Relaxed structures: TaWSe3S

Biaxial strain was applied to TaWSe3S in the (001) plane. Positive strain is tensile. Indices refer to the conventional cell of the ordered crystal (Pm). The atoms and the rest of the lattice relaxed, so that the only stress is the imposed one.

TaWSe3S (Pm), -1.5% biaxial strain in the (001) plane, relaxed in r2SCAN+D3(BJ):
{"group": "Pm", "cell": {"a": 5.716, "b": 3.298, "c": 6.641, "beta": 106.39}, "sites": [["S", "1a", 0.7367, 0, 0.2504], ["Se", "1a", 0.5725, 0, 0.7444], ["Se", "1b", 0.0808, 0.5, 0.7498], ["Se", "1b", 0.2554, 0.5, 0.2757], ["Ta", "1a", 0.992, 0, 0.0141], ["W", "1b", 0.5024, 0.5, 0.0116]]}

TaWSe3S (Pm), -1.5% biaxial strain in the (001) plane, relaxed in HSE06+D3(BJ):
{"group": "Pm", "cell": {"a": 5.61, "b": 3.244, "c": 6.37, "beta": 107.1}, "sites": [["S", "1a", 0.7424, 0, 0.265], ["Se", "1a", 0.5662, 0, 0.731], ["Se", "1b", 0.0758, 0.5, 0.7378], ["Se", "1b", 0.2608, 0.5, 0.2864], ["Ta", "1a", 0.9888, 0, 0.0138], ["W", "1b", 0.5059, 0.5, 0.0118]]}

TaWSe3S (Pm), -0.75% biaxial strain in the (001) plane, relaxed in r2SCAN+D3(BJ):
{"group": "Pm", "cell": {"a": 5.76, "b": 3.323, "c": 6.617, "beta": 106.57}, "sites": [["S", "1a", 0.7365, 0, 0.2506], ["Se", "1a", 0.5721, 0, 0.744], ["Se", "1b", 0.0816, 0.5, 0.7508], ["Se", "1b", 0.2554, 0.5, 0.2748], ["Ta", "1a", 0.9908, 0, 0.0142], ["W", "1b", 0.5035, 0.5, 0.0116]]}

TaWSe3S (Pm), -0.75% biaxial strain in the (001) plane, relaxed in rVV10:
{"group": "Pm", "cell": {"a": 5.845, "b": 3.372, "c": 6.68, "beta": 106.56}, "sites": [["S", "1a", 0.7367, 0, 0.2518], ["Se", "1a", 0.5722, 0, 0.7417], ["Se", "1b", 0.0807, 0.5, 0.7479], ["Se", "1b", 0.2556, 0.5, 0.2782], ["Ta", "1a", 0.9917, 0, 0.0145], ["W", "1b", 0.5029, 0.5, 0.0119]]}

TaWSe3S (Pm), -0.75% biaxial strain in the (001) plane, relaxed in HSE06+D3(BJ) (doubtful: the cells may differ in a second way, such as a distortion that only some of them made, so their differences needn't come from the stated change):
{"group": "Pm", "cell": {"a": 5.653, "b": 3.269, "c": 6.358, "beta": 107.34}, "sites": [["S", "1a", 0.742, 0, 0.2617], ["Se", "1a", 0.567, 0, 0.734], ["Se", "1b", 0.0743, 0.5, 0.7363], ["Se", "1b", 0.2609, 0.5, 0.2879], ["Ta", "1a", 0.9941, 0, 0.0142], ["W", "1b", 0.5015, 0.5, 0.0119]]}

TaWSe3S (Pm), +0.75% biaxial strain in the (001) plane, relaxed in r2SCAN+D3(BJ):
{"group": "Pm", "cell": {"a": 5.847, "b": 3.373, "c": 6.593, "beta": 106.86}, "sites": [["S", "1a", 0.7357, 0, 0.2491], ["Se", "1a", 0.5721, 0, 0.7451], ["Se", "1b", 0.0826, 0.5, 0.7525], ["Se", "1b", 0.255, 0.5, 0.2732], ["Ta", "1a", 0.9904, 0, 0.0143], ["W", "1b", 0.5038, 0.5, 0.0118]]}

TaWSe3S (Pm), +0.75% biaxial strain in the (001) plane, relaxed in rVV10:
{"group": "Pm", "cell": {"a": 5.934, "b": 3.423, "c": 6.643, "beta": 106.86}, "sites": [["S", "1a", 0.736, 0, 0.2508], ["Se", "1a", 0.572, 0, 0.7421], ["Se", "1b", 0.0818, 0.5, 0.7492], ["Se", "1b", 0.2553, 0.5, 0.2769], ["Ta", "1a", 0.9912, 0, 0.0148], ["W", "1b", 0.5035, 0.5, 0.0121]]}

TaWSe3S (Pm), +0.75% biaxial strain in the (001) plane, relaxed in HSE06+D3(BJ):
{"group": "Pm", "cell": {"a": 5.738, "b": 3.318, "c": 6.332, "beta": 107.59}, "sites": [["S", "1a", 0.7414, 0, 0.2631], ["Se", "1a", 0.5659, 0, 0.7324], ["Se", "1b", 0.0774, 0.5, 0.7403], ["Se", "1b", 0.2604, 0.5, 0.2837], ["Ta", "1a", 0.9881, 0, 0.0142], ["W", "1b", 0.5066, 0.5, 0.0124]]}

TaWSe3S (Pm), +1.5% biaxial strain in the (001) plane, relaxed in r2SCAN+D3(BJ):
{"group": "Pm", "cell": {"a": 5.89, "b": 3.398, "c": 6.581, "beta": 107.01}, "sites": [["S", "1a", 0.7354, 0, 0.2483], ["Se", "1a", 0.5721, 0, 0.7456], ["Se", "1b", 0.083, 0.5, 0.7532], ["Se", "1b", 0.2549, 0.5, 0.2725], ["Ta", "1a", 0.9903, 0, 0.0144], ["W", "1b", 0.504, 0.5, 0.0119]]}

TaWSe3S (Pm), +1.5% biaxial strain in the (001) plane, relaxed in rVV10:
{"group": "Pm", "cell": {"a": 5.978, "b": 3.449, "c": 6.627, "beta": 107.01}, "sites": [["S", "1a", 0.7357, 0, 0.2502], ["Se", "1a", 0.572, 0, 0.7424], ["Se", "1b", 0.0823, 0.5, 0.75], ["Se", "1b", 0.2552, 0.5, 0.2762], ["Ta", "1a", 0.9908, 0, 0.0149], ["W", "1b", 0.5038, 0.5, 0.0123]]}

TaWSe3S (Pm), +1.5% biaxial strain in the (001) plane, relaxed in HSE06+D3(BJ) (doubtful: the cells may differ in a second way, such as a distortion that only some of them made, so their differences needn't come from the stated change):
{"group": "Pm", "cell": {"a": 5.781, "b": 3.343, "c": 6.332, "beta": 107.75}, "sites": [["S", "1a", 0.7404, 0, 0.2558], ["Se", "1a", 0.5687, 0, 0.739], ["Se", "1b", 0.0746, 0.5, 0.7368], ["Se", "1b", 0.2596, 0.5, 0.2875], ["Ta", "1a", 0.9996, 0, 0.0143], ["W", "1b", 0.4969, 0.5, 0.0126]]}

TaWSe3S (Pm), +1.5% biaxial strain in the (001) plane, other dimensions held, relaxed in r2SCAN+D3(BJ):
{"group": "Pm", "cell": {"a": 5.89, "b": 3.398, "c": 6.614, "beta": 106.95}, "sites": [["S", "1a", 0.7351, 0, 0.2471], ["Se", "1a", 0.5724, 0, 0.7469], ["Se", "1b", 0.0834, 0.5, 0.7544], ["Se", "1b", 0.2546, 0.5, 0.2714], ["Ta", "1a", 0.9904, 0, 0.0144], ["W", "1b", 0.5038, 0.5, 0.0118]]}

TaWSe3S (Pm), +1.5% biaxial strain in the (001) plane, other dimensions held, relaxed in rVV10:
{"group": "Pm", "cell": {"a": 5.978, "b": 3.449, "c": 6.674, "beta": 106.97}, "sites": [["S", "1a", 0.7355, 0, 0.2485], ["Se", "1a", 0.5722, 0, 0.7441], ["Se", "1b", 0.0825, 0.5, 0.7517], ["Se", "1b", 0.255, 0.5, 0.2746], ["Ta", "1a", 0.9908, 0, 0.0148], ["W", "1b", 0.5038, 0.5, 0.0122]]}

TaWSe3S (Pm), +1.5% biaxial strain in the (001) plane, other dimensions held, relaxed in HSE06+D3(BJ) (doubtful: the cells may differ in a second way, such as a distortion that only some of them made, so their differences needn't come from the stated change):
{"group": "Pm", "cell": {"a": 5.781, "b": 3.343, "c": 6.352, "beta": 107.73}, "sites": [["S", "1a", 0.7404, 0, 0.255], ["Se", "1a", 0.5688, 0, 0.7398], ["Se", "1b", 0.0746, 0.5, 0.7374], ["Se", "1b", 0.2595, 0.5, 0.2869], ["Ta", "1a", 0.9998, 0, 0.0142], ["W", "1b", 0.4967, 0.5, 0.0126]]}
